Relaxed point defects in Ga3PAs2 (Cmc21)

Each is one defect in a periodic cell, named by the atoms that it adds and removes. Nearby atoms may have rearranged, and its site needn't be the most stable one. Unless it was free, the lattice is the bulk crystal's, which may come from another functional.

One interstitial H atom (As24Ga36HP12, charge +1), loosely relaxed in r2SCAN:
73
Lattice="-11.8261 0 0 -5.9131 10.2448 0 0 0 -12.9961" pbc="T T T"
Ga -7.825 4.594 -12.986
Ga -13.734 7.998 -12.994
Ga -5.907 1.073 -12.913
Ga -11.825 4.502 -12.945
Ga -5.917 7.906 -12.903
As -1.994 1.135 -10.579
P -11.841 4.561 -10.569
P -5.927 1.113 -10.538
As -9.898 1.161 -10.529
As -7.87 4.569 -10.53
As -3.968 4.568 -10.543
As -13.782 7.986 -10.539
As -9.877 7.976 -10.542
P -5.921 7.952 -10.523
Ga -7.844 2.244 -9.781
Ga -4.014 2.25 -9.761
Ga -11.885 2.358 -9.773
Ga -13.759 5.67 -9.761
Ga -9.915 5.658 -9.755
Ga -15.822 9.084 -9.771
Ga -7.842 9.077 -9.756
Ga -5.914 5.757 -9.655
Ga -11.825 9.166 -9.663
P -12.101 2.43 -7.393
As -7.809 2.32 -7.317
As -4 2.289 -7.303
As -13.79 5.676 -7.304
As -9.869 5.688 -7.297
P -5.914 5.731 -7.274
As -15.768 9.026 -7.304
P -11.822 9.132 -7.285
As -7.871 9.102 -7.301
H -11.014 1.646 -7.03
Ga -2.034 1.147 -6.481
Ga -7.834 4.624 -6.458
Ga -4.003 4.596 -6.485
Ga -13.711 7.961 -6.49
Ga -9.907 8.002 -6.497
Ga -5.896 1.078 -6.404
Ga -11.828 4.562 -6.392
Ga -5.934 7.919 -6.38
Ga -9.404 0.894 -6.286
As -9.837 1.127 -3.952
P -5.917 1.122 -4.03
As -1.966 1.138 -4.041
P -11.821 4.54 -4.032
As -7.867 4.565 -4.019
As -3.962 4.564 -4.042
As -13.773 7.965 -4.038
As -9.875 7.978 -4.048
P -5.915 7.955 -4.016
Ga -4 2.25 -3.245
Ga -11.85 2.345 -3.189
Ga -7.803 2.264 -3.199
Ga -13.751 5.654 -3.248
Ga -9.904 5.669 -3.237
Ga -5.908 5.755 -3.154
Ga -15.809 9.035 -3.203
Ga -7.842 9.067 -3.24
Ga -11.823 9.166 -3.163
P -11.819 2.295 -0.807
As -7.859 2.274 -0.762
As -3.962 2.274 -0.797
As -13.782 5.686 -0.801
As -9.862 5.689 -0.791
P -5.906 5.714 -0.779
As -15.781 9.092 -0.761
P -11.821 9.127 -0.788
As -7.865 9.093 -0.796
Ga -9.906 1.171 -0.002
Ga -1.924 1.168 -0.033
Ga -3.99 4.587 -0.002
Ga -9.905 8.003 -0.001

One interstitial H atom (As24Ga36HP12, charge -1), loosely relaxed in r2SCAN:
73
Lattice="-11.8261 0 0 -5.9131 10.2448 0 0 0 -12.9961" pbc="T T T"
Ga -5.895 1.09 -12.921
Ga -5.918 7.905 -12.925
Ga -12.399 4.203 -12.674
H -13.701 3.49 -12.031
As -3.927 4.582 -10.561
As -9.849 7.986 -10.558
P -5.889 1.134 -10.537
As -1.922 1.139 -10.546
As -9.857 1.165 -10.546
As -7.841 4.577 -10.549
As -13.763 7.984 -10.543
P -5.898 7.955 -10.538
P -11.772 4.568 -10.44
Ga -7.816 2.263 -9.761
Ga -3.956 2.261 -9.775
Ga -15.804 9.088 -9.761
Ga -13.72 5.665 -9.725
Ga -9.848 5.689 -9.725
Ga -5.88 5.756 -9.674
Ga -7.817 9.083 -9.748
Ga -11.799 9.172 -9.678
Ga -11.813 2.354 -9.647
P -11.806 2.295 -7.269
As -7.85 2.28 -7.301
As -3.938 2.279 -7.308
As -13.776 5.695 -7.276
As -9.853 5.694 -7.276
P -5.906 5.716 -7.287
As -15.771 9.106 -7.301
P -11.804 9.129 -7.292
As -7.857 9.098 -7.287
Ga -9.88 1.172 -6.5
Ga -1.906 1.171 -6.496
Ga -7.823 4.593 -6.48
Ga -3.99 4.591 -6.5
Ga -13.732 8.016 -6.499
Ga -9.891 8.001 -6.478
Ga -5.896 1.086 -6.432
Ga -11.816 4.5 -6.411
Ga -5.899 7.913 -6.416
P -5.912 1.12 -4.051
As -9.866 1.152 -4.05
As -3.963 4.564 -4.051
As -1.956 1.142 -4.045
P -11.822 4.545 -4.039
As -7.873 4.565 -4.028
As -13.776 7.992 -4.049
As -9.872 7.967 -4.029
P -5.909 7.951 -4.039
Ga -3.998 2.244 -3.254
Ga -13.749 5.67 -3.275
Ga -7.828 2.246 -3.246
Ga -11.827 2.345 -3.182
Ga -9.908 5.657 -3.161
Ga -5.917 5.754 -3.159
Ga -15.819 9.082 -3.247
Ga -7.834 9.069 -3.243
Ga -11.818 9.173 -3.159
P -11.82 2.231 -0.82
As -7.852 2.278 -0.794
As -3.95 2.273 -0.807
P -5.96 5.71 -0.789
As -13.859 5.757 -0.844
As -15.788 9.117 -0.791
P -11.807 9.132 -0.782
As -7.886 9.06 -0.796
As -10.054 5.562 -0.726
Ga -1.919 1.139 -0.011
Ga -9.888 1.182 -0.009
Ga -7.919 4.624 -0.028
Ga -4.014 4.599 -0.022
Ga -9.909 7.898 -0.036
Ga -13.746 8.035 -0.008

One interstitial H atom (As24Ga36HP12, atomic moments summing to 0.5 μB), loosely relaxed in r2SCAN:
73
Lattice="-11.8261 0 0 -5.9131 10.2448 0 0 0 -12.9961" pbc="T T T"
Ga -9.906 1.171 -12.967
Ga -11.827 4.507 -12.954
Ga -7.825 4.588 -12.979
Ga -3.988 4.582 -12.99
Ga -13.735 7.999 -12.983
Ga -9.903 8 -12.993
Ga -5.906 1.073 -12.9
Ga -5.914 7.901 -12.897
As -1.999 1.127 -10.588
P -11.842 4.578 -10.587
P -5.931 1.114 -10.527
As -9.912 1.168 -10.5
As -7.871 4.561 -10.525
As -3.965 4.559 -10.535
P -5.918 7.944 -10.519
As -13.788 7.987 -10.533
As -9.875 7.975 -10.537
Ga -11.922 2.391 -9.77
Ga -7.845 2.239 -9.742
Ga -4.009 2.239 -9.746
Ga -13.755 5.667 -9.749
Ga -9.915 5.655 -9.748
Ga -15.825 9.084 -9.741
Ga -7.835 9.074 -9.748
Ga -11.829 9.165 -9.652
Ga -5.916 5.748 -9.647
P -12.206 2.53 -7.457
As -7.782 2.273 -7.292
As -3.976 2.27 -7.294
As -13.795 5.701 -7.299
As -9.867 5.676 -7.29
P -5.915 5.713 -7.269
As -15.751 9.022 -7.288
P -11.818 9.126 -7.275
As -7.855 9.097 -7.292
H -10.939 1.781 -7.035
Ga -1.99 1.158 -6.496
Ga -7.828 4.577 -6.478
Ga -3.991 4.583 -6.499
Ga -13.728 7.977 -6.492
Ga -9.899 7.997 -6.505
Ga -9.578 0.974 -6.366
Ga -5.88 1.078 -6.401
Ga -11.856 4.574 -6.409
Ga -5.907 7.906 -6.392
As -9.824 1.109 -3.971
P -5.913 1.115 -4.025
As -1.95 1.14 -4.049
P -11.823 4.529 -4.041
As -7.867 4.547 -4.027
As -3.959 4.556 -4.046
P -5.905 7.944 -4.018
As -13.773 7.968 -4.037
As -9.87 7.973 -4.05
Ga -3.993 2.24 -3.25
Ga -13.747 5.653 -3.255
Ga -9.904 5.659 -3.25
Ga -7.833 9.066 -3.254
Ga -7.814 2.242 -3.2
Ga -11.812 2.325 -3.193
Ga -5.911 5.743 -3.158
Ga -15.806 9.045 -3.201
Ga -11.822 9.161 -3.161
P -11.815 2.295 -0.804
As -7.86 2.269 -0.757
As -3.961 2.27 -0.799
As -13.787 5.688 -0.806
As -9.858 5.688 -0.799
P -5.906 5.709 -0.778
As -15.782 9.092 -0.754
P -11.819 9.126 -0.784
As -7.862 9.087 -0.803
Ga -1.921 1.163 -0.036
